Relaxed point defects in LiBiO3 (R3c)

Each is one defect in a periodic cell, named by the atoms that it adds and removes. Nearby atoms may have rearranged, and its site needn't be the most stable one. Unless it was free, the lattice is the bulk crystal's, which may come from another functional.

One O vacancy (Bi16Li16O47), relaxed in r2SCAN:
79
Lattice="5.3058 9.1899 0 0 -18.3798 0 0 6.1266 -9.4804" pbc="T T T"
Bi 1.887 2.089 -9.45
O 2.694 -5.501 -8.569
O 0.269 -4.104 -8.567
O 2.662 -2.702 -8.559
O 0.019 1.891 -8.559
O 0.215 5.063 -8.636
O 2.731 6.521 -8.618
O 2.939 9.698 -8.589
O 0.055 -7.329 -8.522
O 0.043 -0.908 -8.533
O 2.925 0.51 -8.542
O 0.06 -10.24 -8.374
O 2.635 3.737 -8.449
Li 1.966 8.2 -7.96
Li 1.879 -1.039 -7.794
Li 4.49 3.59 -7.751
Li 4.55 12.761 -7.821
Bi 4.523 9.679 -7.154
Bi 1.873 -4.107 -7.148
Bi 4.528 0.459 -7.125
Bi 1.821 5.165 -7.022
O 1.094 -8.926 -6.167
O 3.661 -7.106 -6.156
O 0.909 -5.65 -6.161
O 3.726 -4.239 -6.193
O 1.065 -2.454 -6.156
O 3.47 -1.057 -6.165
O 1.04 0.356 -6.169
O 0.784 3.435 -6.187
O 3.808 4.879 -6.161
O 3.422 8.097 -6.196
O 3.763 2.099 -6.141
Li 1.862 -7.155 -5.42
Li 1.892 2.016 -5.422
Li 4.526 6.562 -5.431
Li 4.29 -2.611 -5.274
Bi 4.547 -5.68 -4.797
Bi 1.844 -1.029 -4.762
Bi 4.564 3.559 -4.766
Bi 1.984 -10.085 -4.643
O 0.034 -13.133 -3.882
O 0.078 -10.397 -3.904
O 2.898 6.624 -3.853
O 2.775 -8.466 -3.752
O 0.325 -7.157 -3.816
O 2.736 -5.721 -3.759
O 0.043 -3.965 -3.763
O 2.926 -2.553 -3.814
O 0.005 -1.161 -3.807
O 2.681 0.611 -3.81
O 0.258 2.025 -3.757
O 2.703 3.419 -3.812
Li 4.536 0.511 -3.06
Li 1.88 5.088 -3.068
Li 1.888 -4.065 -3.011
Li 4.593 9.703 -2.979
Bi 4.544 -2.582 -2.404
Bi 1.896 2.033 -2.396
Bi 4.553 6.623 -2.378
Bi 1.898 -7.091 -2.346
O 1.079 -11.883 -1.463
O 3.69 -10.085 -1.504
O 0.865 -8.673 -1.464
O 3.761 -0.909 -1.479
O 3.766 1.913 -1.496
O 3.482 5.102 -1.459
O 1.068 -14.696 -1.41
O 3.732 -7.267 -1.372
O 1.085 -5.448 -1.4
O 3.508 -4.066 -1.394
O 1.096 -2.677 -1.43
O 0.839 0.518 -1.438
Li 1.872 -10.218 -0.67
Li 4.518 -5.588 -0.684
Li 4.535 3.586 -0.685
Li 1.882 -0.991 -0.591
Bi 4.54 0.503 -0.05
Bi 1.876 -13.275 -0.036
Bi 4.516 -8.728 -0.028
